Relaxed structures: amorphous N31C30Si30H9 at 2.848 g/cm³

A learned potential made each cell by melting and quenching, and DFT then relaxed it at 0 K.

A cell of the glass, at a fixed density (C33H10N34Si33), relaxed in r2SCAN+rVV10:
110
Lattice="10.1802 0 0 0 10.1802 0 0 0 10.1802" pbc="T T T"
N 3.809 2.686 0.007
Si 4.57 4.279 0.02
N 6.286 3.95 0.055
N 2.124 6.808 0.137
C 7.473 1.641 0.426
C 8.055 9.437 0.375
C 6.738 9.108 0.583
H 6.562 1.1 0.715
H 6.288 6.391 0.727
Si 8.637 6.534 0.731
C 8.947 8.332 0.712
H 6.676 8.122 1.007
C 0.485 9.862 1.019
C 0.042 8.522 1.128
N 4.202 5.509 1.221
Si 3.393 7.054 1.227
N 4.063 8.653 1.302
Si 3.047 2.117 1.488
C 7.016 6.173 1.512
Si 0.98 6.991 1.473
C 1.16 1.898 1.574
N 9.948 5.831 1.62
Si 6.82 4.36 1.682
C 0.385 0.778 1.869
Si 8.12 1.969 2.248
C 1.011 3.197 2.214
N 8.338 3.704 2.176
N 4.248 1.092 2.304
C 2.314 3.527 2.538
N 2.312 6.991 2.545
N 5.413 3.73 2.568
Si 9.84 4.445 2.632
Si 4.278 9.578 2.792
C 9.509 0.839 2.907
Si 4.343 5.024 2.92
H 8.986 10.052 2.916
Si 6.558 7.226 2.996
Si 5.245 2.186 3.247
C 5.962 8.959 3.371
N 6.884 1.775 3.464
N 0.222 8.036 3.62
C 2.729 4.346 3.669
N 5.305 6.198 3.743
Si 1.952 7.862 3.924
N 2.98 9.246 3.937
N 10.095 5.093 4.257
C 7.884 7.786 4.258
C 6.968 9.085 4.294
C 9.445 8.056 4.467
Si 9.958 1.311 4.72
N 4.337 2.392 4.752
N 1.616 1.4 4.921
Si 7.5 2.603 4.91
Si 2.642 2.835 4.9
Si 1.556 5.17 4.913
N 9.143 2.705 5.006
N 7.155 4.271 5.013
Si 6.082 5.592 5.146
N 2.167 6.745 5.224
Si 8.67 5.149 5.313
C 7.545 6.777 5.423
Si 2.55 10.164 5.354
N 9.112 0.128 5.81
Si 7.339 10.151 5.799
N 6.648 1.518 6.036
Si 4.962 1.669 6.145
Si 9.92 8.854 6.143
N 4.078 0.184 6.225
N 1.498 9.069 6.247
N 4.877 5.263 6.339
C 2.094 3.951 6.376
Si 2.32 7.589 6.699
C 9.235 5.088 7.014
N 6.547 9.097 7.004
Si 3.823 4.158 7.083
Si 7.447 7.623 7.062
N 3.997 7.777 7.29
C 9.828 3.815 7.419
N 9.136 8.01 7.441
Si 4.831 9.32 7.362
N 4.495 2.638 7.509
H 7.035 3.009 7.54
C 1.118 3.478 7.554
Si 4.938 6.346 7.678
N 1.403 6.724 7.83
Si 9.867 6.541 7.946
C 1.051 2.03 8.022
C 9.071 2.894 8.069
N 6.608 6.452 8.085
Si 7.817 5.134 8.338
C 2.104 1.183 8.368
C 7.665 3.26 8.4
C 9.902 1.806 8.46
N 3.908 5.202 8.668
Si 3.825 1.63 8.76
N 4.67 0.075 8.876
C 1.378 4.156 9.005
Si 2.179 5.781 9.015
C 1.802 0.076 9.177
H 6.087 2.151 9.172
N 8.946 5.976 9.332
C 9.641 0.807 9.404
H 5.012 7.824 9.441
H 0.427 4.201 9.533
C 6.897 2.728 9.612
H 1.992 3.491 9.597
H 2.565 9.595 9.563
C 0.593 0.071 9.811
C 8.424 0.575 10.121
Si 5.083 9.151 10.148

A cell of the glass, at a fixed density (C33H10N34Si33), relaxed in r2SCAN+rVV10:
110
Lattice="10.1802 0 0 0 10.1802 0 0 0 10.1802" pbc="T T T"
N 9.265 10.016 0.035
Si 1.425 3.104 0.088
Si 6.211 10.039 0.111
Si 4.305 1.923 0.215
N 1.051 4.812 0.263
N 3.886 5.04 0.53
H 9.328 2.783 0.778
N 6.592 5.295 0.779
Si 2.397 5.84 0.797
Si 6.585 7.021 0.897
C 5.093 9.011 1.149
C 3.4 0.738 1.234
N 8.146 7.722 1.158
N 7.017 0.817 1.33
N 5.259 2.879 1.291
Si 8.707 0.633 1.491
Si 5.183 4.558 1.518
N 0.757 8.332 1.522
C 3.958 9.716 1.599
C 1.564 2.272 1.744
C 9.26 2.434 1.815
C 5.405 7.933 1.967
C 2.59 1.415 2.231
Si 6.546 2.211 2.266
Si 9.366 8.189 2.307
N 2.484 6.403 2.391
C 0.383 2.384 2.474
C 8.157 3.04 2.544
H 8.889 5.012 2.626
Si 1.94 8.063 2.746
C 3.528 9.036 2.843
N 8.987 9.807 2.826
N 4.927 4.937 3.188
C 4.557 7.929 3.252
C 8.651 4.217 3.378
Si 3.783 6.2 3.523
C 3.018 1.149 3.552
H 7.014 6.738 3.562
C 3.691 10.155 3.793
N 5.87 2.338 3.907
C 0.379 2.487 3.971
C 9.936 3.877 4.13
H 3.049 1.936 4.288
H 1.415 2.631 4.262
Si 5.94 4.044 4.337
Si 9.298 7.191 4.327
N 1.419 8.304 4.282
C 7.627 4.801 4.374
Si 8.976 0.005 4.48
C 7.543 6.366 4.453
C 5.123 8.525 4.574
C 4.769 9.877 4.675
N 10.11 1.272 4.763
C 0.435 4.766 4.921
N 0.284 6.135 5.041
Si 5.95 1.071 5.067
N 3.171 6.021 5.132
N 7.58 0.598 5.338
N 9.129 8.644 5.297
H 7.977 4.464 5.362
Si 1.733 7.134 5.383
H 3.033 3.106 5.505
C 6.833 6.952 5.681
C 5.614 7.77 5.748
N 5.535 4.277 5.999
Si 3.998 5.025 6.325
Si 0.382 1.404 6.383
C 2.887 3.541 6.506
Si 1.187 4.239 6.53
Si 7.977 8.279 6.481
N 5.598 1.64 6.653
N 1.941 0.854 6.85
H 8.272 5.768 6.83
N 0.115 3.018 6.907
C 7.551 6.567 6.995
N 1.846 7.813 6.973
C 4.976 7.951 6.997
Si 7.876 0.845 7.059
Si 6.176 3.158 7.227
H 6.193 9.418 7.198
N 9.547 0.533 7.451
Si 2.286 9.403 7.484
Si 2.956 2.061 7.608
N 7.753 2.497 7.61
C 4.169 9.132 7.594
C 7.168 9.453 7.667
Si 4.721 0.716 7.809
N 1.118 5.387 7.833
C 4.034 5.888 7.965
Si 2.346 6.607 8.114
C 5.283 6.916 8.087
Si 9.25 3.085 8.239
C 6.694 6.387 8.215
H 4.181 8.889 8.676
N 5.745 3.813 8.769
Si 0.1 0.538 9.029
N 8.77 4.578 9.005
N 1.45 9.628 9.04
Si 4.154 4.452 9.127
C 7.019 8.846 9.055
Si 0.009 5.607 9.194
C 6.273 7.494 9.209
N 3.079 2.921 9.346
Si 7.035 4.915 9.303
N 9.877 7.346 9.324
N 5.318 0.99 9.381
N 0.211 2.25 9.356
N 2.318 7.109 9.775
Si 8.612 8.41 9.847
Si 1.078 8.238 10.02

A cell of the glass, at a fixed density (C32H9N33Si32), relaxed in r2SCAN+rVV10:
106
Lattice="10.0757 0 0 0 10.0757 0 0 0 10.0757" pbc="T T T"
H 9.164 0.714 0.026
Si 2.647 6.697 0.001
N 0.353 8.869 0.12
Si 3.036 1.815 0.217
N 3.101 8.391 0.299
N 3.468 3.46 0.585
N 7.813 8.932 0.591
C 8.518 2.697 0.721
C 9.334 3.885 0.694
C 6.86 5.564 1.032
Si 1.786 9.239 1.007
C 6.362 1.61 1.179
Si 9.218 8.408 1.435
Si 8.631 5.33 1.543
N 2.267 5.905 1.521
N 9.58 6.731 1.54
C 7.451 2.513 1.584
N 2.639 0.719 1.679
Si 2.947 4.35 1.963
Si 6.83 9.07 1.985
C 5.907 0.602 2.143
Si 0.99 6.657 2.395
N 1.237 8.465 2.494
Si 5.946 4.875 2.585
Si 4.184 0.215 2.656
C 5.54 7.959 2.667
N 1.777 3.333 2.831
C 7.194 3.412 2.776
N 8.269 8.852 2.904
N 4.271 4.653 3.046
H 6.236 0.921 3.148
C 8.194 4.549 3.104
H 5.87 7.036 3.136
Si 2.14 1.693 3.188
C 4.394 8.482 3.176
H 8.99 4.12 3.679
N 3.688 1.34 3.867
N 0.747 5.855 3.878
C 7.19 5.343 3.989
N 1.001 0.793 4.095
Si 1.199 9.138 4.117
Si 1.093 4.171 4.232
H 7.451 6.37 4.213
H 5.625 2.99 4.255
C 6.717 3.063 4.259
C 3.841 7.912 4.425
Si 8.428 9.105 4.583
Si 3.975 4.953 4.735
N 8.435 0.723 4.857
N 9.951 8.431 4.883
N 10.004 3.208 5.031
C 4.484 6.722 5.105
C 2.541 8.296 5.1
C 7.15 4.317 5.156
N 2.402 4.383 5.246
Si 9.938 1.495 5.257
Si 0.254 6.793 5.291
Si 7.177 1.754 5.401
Si 4.025 0.839 5.478
C 3.814 9.032 5.481
N 5.752 0.83 5.786
N 7.352 8.439 5.767
N 4.58 3.943 6
N 8.992 6.078 5.995
Si 8.862 4.071 6.2
C 1.854 7.347 6.153
C 5.065 7.072 6.29
H 2.5 6.529 6.471
N 2.913 1.695 6.572
Si 3.019 3.46 6.557
Si 6.018 4.461 6.728
C 4.579 8.513 6.666
Si 6.343 9.547 6.651
N 7.937 2.517 6.761
Si 7.865 7.065 6.779
N 0.089 1.023 6.955
C 6.043 6.326 7.141
C 1.459 8.263 7.282
N 9.788 4.275 7.594
C 2.313 9.301 7.619
Si 1.667 0.932 7.651
C 3.696 8.956 7.739
Si 8.625 1.366 7.84
N 7.358 0.076 7.984
N 2.538 4.118 8.056
N 8.599 7.709 8.282
C 5.499 3.676 8.417
H 4.461 1.196 8.526
Si 0.939 4.726 8.562
Si 0.224 7.823 8.718
H 7.261 2.744 8.852
Si 5.58 6.543 8.925
C 6.213 2.76 9.089
Si 3.872 4.253 9.125
N 1.226 6.428 9.069
Si 7.45 8.791 9.054
N 5.787 8.236 9.213
C 1.578 1.602 9.304
N 4.037 5.958 9.423
Si 4.366 9.164 9.431
C 4.55 0.964 9.602
C 9.128 1.744 9.732
C 0.433 2.312 9.653
N 6.795 5.884 9.886
C 5.765 1.747 10.049
C 0.401 3.7 10.031

A cell of the glass, at a fixed density (C33H10N34Si33), relaxed in r2SCAN+rVV10:
110
Lattice="10.1802 0 0 0 10.1802 0 0 0 10.1802" pbc="T T T"
N 5.788 0.831 0.157
Si 6.072 2.562 0.179
C 0.408 3.759 0.214
Si 4.206 0.191 0.406
N 1.067 1.001 0.432
C 1.141 4.97 0.446
C 2.591 5.002 0.52
C 3.444 3.814 0.631
Si 9.907 10.131 0.607
Si 4.471 7.267 0.727
Si 7.211 6.975 0.799
C 0.659 6.205 0.859
C 2.961 6.304 0.888
N 7.59 8.654 0.906
H 9.832 6.427 1.147
Si 1.144 2.45 1.319
C 1.766 6.953 1.307
N 4.47 8.913 1.286
H 7.179 4.19 1.458
H 8.276 6.295 1.517
C 3.587 1.467 1.601
C 2.968 2.824 1.637
N 5.793 6.576 1.601
C 7.022 3.125 1.654
H 7.99 2.631 1.764
H 8.944 4.594 2.064
N 9.432 10.093 2.338
H 6.494 3.061 2.606
Si 8.095 9.036 2.569
C 4.197 0.983 2.747
C 1.78 7.553 2.652
N 0.296 2.406 2.838
H 2.409 8.437 2.772
Si 5.049 9.439 2.829
N 9.21 4.882 2.996
H 0.772 7.787 2.984
N 6.709 9.885 3.148
N 4.079 5.3 3.237
Si 5.409 6.312 3.253
Si 3.429 3.704 3.528
Si 9.703 1.071 3.591
C 4.484 2.022 3.622
Si 0.261 3.922 3.671
N 1.818 4.562 3.657
Si 2.589 6.083 3.663
N 8.664 7.772 3.678
Si 8.371 6.057 3.868
C 4.722 7.951 3.865
N 6.699 5.784 4.241
Si 6.768 0.705 4.539
N 8.25 1.59 4.457
N 5.435 1.842 4.563
C 3.979 7.885 4.992
C 0.594 0.537 5.096
C 1.528 9.525 5.062
Si 9.487 7.823 5.313
C 2.839 10.068 5.261
N 3.892 3.837 5.387
C 1.137 8.179 5.361
C 1.483 1.693 5.501
C 10.051 3.664 5.482
C 3.275 6.717 5.516
C 2.82 1.243 5.572
C 9.032 6.003 5.617
C 3.76 9.103 5.734
Si 4.302 2.287 5.844
Si 8.504 2.664 5.816
C 1.077 2.937 5.949
C 1.905 7.091 5.884
Si 7.044 5.586 5.972
N 6.469 10.052 5.967
N 7.273 3.781 6.2
C 9.859 4.954 6.176
N 8.876 9.077 6.292
Si 3.959 5.163 6.4
Si 9.825 0.268 6.746
N 6.752 7.189 6.857
Si 7.309 8.842 6.891
C 4.2 9.224 7.023
N 8.879 1.669 7.201
N 5.179 2.041 7.294
N 5.542 5.116 7.262
Si 5.534 0.314 7.351
Si 6.259 3.404 7.529
Si 1.734 3.695 7.498
C 0.322 4.98 7.54
N 2.827 5.041 7.641
Si 1.61 6.292 7.577
N 0.7 10.103 8.061
Si 5.902 6.607 8.255
N 6.68 9.577 8.349
N 2.302 2.376 8.442
C 9.385 4.71 8.481
N 9.294 7.716 8.542
Si 3.453 8.446 8.485
N 1.903 7.68 8.555
Si 8.659 6.259 8.779
Si 8.606 2.142 8.887
H 3.144 2.686 8.949
Si 1.801 0.839 9.02
N 7.041 2.907 8.951
Si 0.43 8.591 9.013
N 4.676 7.398 9.164
N 3.17 9.967 9.307
C 9.64 3.581 9.42
N 7.089 6.276 9.438
H 4.832 4.516 9.484
N 8.567 0.75 9.942
Si 7.14 9.973 9.955
C 4.624 3.678 10.15

A cell of the glass, at a fixed density (C32H10N34Si32), relaxed in r2SCAN+rVV10:
108
Lattice="10.1044 0 0 0 10.1044 0 0 0 10.1044" pbc="T T T"
N 1.682 0.856 0.161
N 4.131 5.916 0.183
N 6.795 3.863 0.441
C 9.487 9.016 0.467
Si 7.378 2.226 0.576
N 9.062 1.875 0.952
Si 7.05 5.566 0.979
H 9.401 4.964 1.132
Si 4.903 0.48 1.323
N 2.677 3.582 1.268
C 2.593 8.621 1.394
Si 2.235 1.86 1.482
N 6.489 1.167 1.583
C 8.68 5.443 1.797
Si 4.391 6.501 1.782
C 3.894 8.243 1.937
C 10.072 8.647 1.858
H 7.361 8.432 1.981
N 3.751 1.423 2.116
H 9.107 6.394 2.12
C 1.434 8.318 2.131
N 5.999 6.085 2.264
C 4.855 9.137 2.394
H 0.97 4.946 2.463
Si 9.585 2.173 2.606
N 1.074 1.58 2.769
H 7.602 3.838 2.851
Si 3.212 4.107 2.912
Si 7.208 0.547 3.004
C 8.429 4.555 3.042
C 3.284 5.854 2.985
C 9.239 8.687 3.005
C 7.701 8.812 2.958
N 9.576 3.737 3.314
C 0.676 4.523 3.434
C 1.718 7.746 3.46
N 4.672 3.425 3.639
N 8.507 1.363 3.68
Si 4.358 1.746 3.666
C 2.639 6.72 3.837
Si 6.604 6.419 3.876
H 0.403 5.395 4.038
C 1.854 3.756 4.077
N 7.982 5.463 4.131
N 6.917 8.134 4.077
Si 5.449 9.042 4.122
N 5.826 0.777 4.269
Si 1.594 1.972 4.41
C 9.771 8.571 4.352
C 0.907 7.958 4.553
N 3.151 1.231 4.792
Si 5.089 4.266 5.13
N 5.38 6.003 5.058
Si 9.002 0.906 5.273
C 2.627 6.541 5.324
N 4.428 8.792 5.507
C 9.297 9.241 5.483
Si 2.345 4.703 5.557
C 8.187 5.394 5.556
N 0.428 1.607 5.653
N 6.361 3.287 5.713
Si 6.233 1.623 5.87
C 1.402 7.329 5.867
Si 4.307 7.045 5.988
Si 3.606 0.16 6.069
H 0.01 4.193 6.089
N 3.779 3.982 6.239
C 0.267 6.304 6.235
C 8.973 6.457 6.174
N 7.74 1.155 6.415
C 0.767 4.93 6.395
Si 7.478 4.274 6.705
C 8.255 7.599 6.737
C 9.248 8.671 6.802
N 4.826 1.177 7.026
N 2.217 0.043 7.059
Si 1.033 1.351 7.292
C 7.054 7.815 7.366
Si 1.598 8.567 7.395
Si 3.684 2.866 7.53
N 4.452 6.812 7.693
N 1.967 2.71 7.763
C 8.625 3.454 7.798
Si 8.307 1.772 7.921
N 6.346 4.866 7.903
C 10.007 8.652 7.935
Si 1.105 4.273 8.063
Si 6.113 6.517 8.229
C 6.863 9.067 8.259
N 9.817 1.067 8.428
Si 5.69 0.268 8.573
C 9.522 4.174 8.786
N 2.495 8.187 8.842
N 2.273 5.198 8.892
H 9.231 5.228 8.934
Si 3.269 6.636 8.923
N 6.78 1.736 9.019
N 4.385 3.304 9.033
Si 6.111 3.594 8.996
C 9.599 8.046 9.248
H 0.025 7.127 9.515
Si 7.82 8.242 9.598
N 4.412 0.145 9.803
H 9.536 3.721 9.778
N 6.879 6.747 9.832
Si 2.758 9.549 9.931
Si 3.342 4.373 9.999
Si 10.027 0.664 10.1

A cell of the glass, at a fixed density (C33H10N34Si33), relaxed in r2SCAN+rVV10:
110
Lattice="10.1802 0 0 0 10.1802 0 0 0 10.1802" pbc="T T T"
C 2.978 7.459 0.008
Si 6.924 1.672 0.19
N 7.511 6.038 0.186
C 3.998 6.324 0.196
H 0.77 6.652 0.483
Si 6.194 4.909 0.551
C 9.992 4.197 0.839
Si 7.795 7.664 0.94
C 2.168 8.49 0.92
C 2.834 4.043 1.01
N 4.348 9.357 1.03
N 6.858 3.299 1.223
Si 2.685 2.259 1.446
H 0.572 3.575 1.355
C 4.698 5.747 1.44
N 10.038 0.05 1.465
N 6.601 0.781 1.589
N 9.382 7.413 1.643
C 3.162 9.281 1.583
Si 8.524 3.564 1.917
C 3.629 4.715 1.885
Si 0.448 8.626 1.911
Si 9.844 5.777 2.028
N 6.449 8.092 2.009
N 4.2 1.972 2.082
Si 5.665 9.645 2.131
Si 5.778 2.162 2.331
H 2.946 9.886 2.463
Si 0 1.163 2.848
N 1.561 1.981 2.81
N 8.52 5.007 2.838
Si 5.404 6.874 2.78
N 8.847 2.292 3.022
N 0.997 5.851 3.032
C 3.415 4.506 3.338
N 3.814 7.415 3.411
Si 2.601 6.183 3.626
C 0.351 8.83 3.727
N 4.813 9.925 3.684
H 4.382 4.462 3.866
N 6.208 2.084 3.987
Si 2.245 3.095 4.077
C 9.87 9.957 4.087
C 6.343 6.244 4.258
H 0.227 7.921 4.291
Si 7.934 5.341 4.413
Si 7.845 2.37 4.487
Si 4.104 8.613 4.603
Si 4.851 1.207 4.662
Si 0.626 5.34 4.77
N 3.554 2.358 5.076
N 1.037 3.752 5.055
C 8.835 9.959 5.1
N 1.903 6.434 5.181
N 7.751 3.875 5.293
N 9.299 6.092 5.28
C 5.996 6.714 5.526
C 8.405 1.087 5.672
C 5.448 8.033 5.709
N 2.855 8.943 5.748
H 3.862 5.823 5.799
C 8.268 8.911 5.773
C 5.861 9.164 6.329
C 5.007 0.272 6.384
Si 3.977 3.389 6.413
Si 9.134 7.429 6.372
Si 1.934 7.613 6.364
C 4.323 5.321 6.641
C 5.869 5.733 6.677
Si 6.896 4.159 6.762
N 0.417 8.335 6.779
C 7.303 9.378 6.821
C 7.625 0.677 6.913
N 5.641 2.955 6.911
Si 3.223 10.105 6.986
C 9.053 1.139 7.06
N 1.75 0.88 7.192
Si 6.034 1.352 7.408
Si 0.317 10.038 7.351
H 0.657 3.703 7.648
H 5.953 6.273 7.615
C 2.593 6.719 7.834
N 8.178 6.996 7.792
H 0.304 5.472 7.895
C 3.669 5.887 7.891
N 3.344 2.869 7.962
N 8.01 4.01 8.118
Si 8.977 2.515 8.341
Si 1.959 2.059 8.521
Si 7.284 8.384 8.457
C 0.503 3.211 8.629
N 3.245 9.585 8.632
Si 4.839 3.046 8.77
Si 8.315 5.644 8.836
N 5.74 8.161 8.913
C 0.028 5.533 8.956
N 5.773 1.641 9.116
N 0.345 9.887 9.063
C 4.265 5.609 9.206
C 2.047 6.956 9.159
C 5.291 4.591 9.282
Si 4.337 8.606 9.532
C 0.185 4.243 9.599
C 0.881 6.523 9.611
Si 1.922 9.935 9.738
N 8.504 1.57 9.76
N 8.089 8.92 9.941
Si 9.245 0.016 10.13
N 2.212 1.416 10.146
H 2.801 4.371 10.155
